Relaxed surfaces of BaMnCuAsTe (P4/nmm)

Miller indices refer to the conventional cell with roughly a = 4.3 Å, c = 13.5 Å. A slab's termination, or an adsorbate's site, needn't be the most stable one. Unless it was free, the lattice is the bulk crystal's, which may come from another functional.

A (103) slab (8 As, 8 Ba, 8 Cu, 8 Mn and 8 Te atoms), relaxed in r2SCAN+rVV10 with the first 20 atoms held:
40
Lattice="4.1947 0 0 0 18.624 0 0 0 26.6229" pbc="T T F"
Cu 1.049 5.769 10.992
Mn 3.146 15.081 10.992
Te 1.049 3.172 11.457
As 3.146 12.593 11.557
Ba 3.146 0.325 11.692
Ba 1.049 9.796 11.839
As 1.049 16.152 11.974
Te 3.146 6.949 12.074
Cu 3.146 4.352 12.538
Mn 1.049 13.664 12.538
Cu 1.049 2.935 14.085
Mn 3.146 12.247 14.085
Te 1.049 0.337 14.549
As 3.146 9.758 14.649
Ba 3.146 16.114 14.784
Ba 1.049 6.962 14.931
As 1.049 13.318 15.066
Te 3.146 4.115 15.166
Cu 3.146 1.518 15.631
Mn 1.049 10.829 15.631
Mn 3.146 17.79 8.133
Te 1.049 5.874 8.233
As 3.146 15.295 8.461
Cu 1.049 8.369 8.667
As 1.049 0.346 8.776
Ba 3.146 3.228 8.767
Te 3.146 9.791 8.812
Ba 1.049 12.723 8.889
Cu 3.146 6.97 9.432
Mn 1.049 16.438 9.402
Cu 1.049 0.317 17.191
Mn 3.146 9.473 17.221
Ba 3.146 13.189 17.734
As 3.146 6.941 17.847
Te 1.049 16.119 17.811
Ba 1.049 4.06 17.856
Cu 3.146 17.542 17.956
As 1.049 10.616 18.162
Te 3.146 1.412 18.389
Mn 1.049 8.12 18.489

A (102) slab (6 As, 6 Ba, 6 Cu, 6 Mn and 6 Te atoms), relaxed in r2SCAN+rVV10 with the first 12 atoms held:
30
Lattice="4.1947 0 0 0 16.0896 0 0 0 26.2637" pbc="T T F"
As 1.049 10.221 11.205
As 3.146 6.648 11.479
Mn 1.049 7.888 12.237
Cu 1.049 15.932 12.237
Ba 1.049 3.958 12.294
Te 3.146 1.209 13.072
Te 1.049 13.473 13.192
Mn 3.146 6.794 14.027
Ba 3.146 10.724 13.97
Cu 3.146 14.839 14.027
As 1.049 8.034 14.784
As 3.146 4.46 15.059
As 3.146 8.58 7.969
Mn 1.049 9.633 8.728
Ba 1.049 6.145 8.816
Te 3.146 3.319 9.348
Cu 1.049 1.919 9.468
Te 1.049 15.486 9.507
Cu 3.146 0.698 10.474
Mn 3.146 8.979 10.455
Ba 3.146 13.021 10.536
Ba 1.049 1.659 15.728
Mn 1.049 5.703 15.809
Cu 1.049 13.983 15.79
Cu 3.146 12.762 16.796
Te 3.146 15.285 16.757
Te 1.049 11.362 16.916
Ba 3.146 8.536 17.448
Mn 3.146 5.048 17.535
As 1.049 6.102 18.295

A (001) slab (4 As, 4 Ba, 4 Cu, 4 Mn and 4 Te atoms), relaxed in r2SCAN+rVV10 with the first 6 atoms held:
20
Lattice="5.9322 0 0 0 5.9322 0 0 0 29.5292" pbc="T T F"
As 4.449 0 12.677
As 1.483 2.966 12.677
Ba 1.483 0 14.548
Ba 4.449 2.966 14.548
Te 4.449 0 16.488
Te 1.483 2.966 16.488
Ba 4.449 0 8.432
As 1.483 0 9.751
As 4.449 2.966 9.751
Mn 0.018 1.501 11.219
Mn 2.949 1.501 11.219
Mn 0.018 4.432 11.219
Mn 2.949 4.432 11.219
Cu 2.998 1.451 18.094
Cu 5.9 1.45 18.094
Cu 2.999 4.482 18.094
Cu 5.9 4.482 18.094
Te 1.483 0 19.678
Te 4.449 2.966 19.678
Ba 1.483 2.966 20.971

A (104) slab (8 As, 8 Ba, 8 Cu, 8 Mn and 8 Te atoms, net moment 0.5 μB), relaxed in r2SCAN+rVV10 with the first 15 atoms held:
40
Lattice="4.1947 0 0 0 21.68 0 0 0 26.5094" pbc="T T F"
Te 3.146 2.926 11.879
Cu 3.146 0.289 11.968
Mn 3.146 11.129 11.968
Ba 1.049 5.778 12.052
As 3.146 8.586 12.172
As 1.049 12.049 13.093
Ba 3.146 14.857 13.213
Mn 1.049 9.506 13.297
Cu 1.049 20.346 13.297
Te 1.049 17.709 13.386
Te 3.146 21.36 14.535
Mn 3.146 7.883 14.625
Cu 3.146 18.723 14.625
Ba 1.049 2.531 14.709
As 3.146 5.339 14.828
Te 1.049 2.857 7.688
Ba 3.146 0.409 8.43
Cu 1.049 5.168 8.684
Te 3.146 6.496 8.921
Cu 3.146 3.806 9.237
As 3.146 11.781 9.501
Mn 3.146 14.27 9.496
Ba 1.049 9.23 9.617
Cu 1.049 2.837 10.293
As 1.049 15.347 10.287
Mn 1.049 12.758 10.61
Ba 3.146 18.002 10.747
Te 1.049 20.875 10.696
As 1.049 8.869 15.725
Ba 3.146 11.414 15.746
Mn 1.049 6.289 15.989
Cu 1.049 17.22 16.018
Te 1.049 14.4 16.166
Cu 3.146 15.762 16.561
Ba 1.049 20.923 17.25
Mn 3.146 4.53 17.291
Te 3.146 18.185 17.288
As 3.146 1.878 17.53
Mn 1.049 2.949 18.334
As 1.049 5.394 18.314
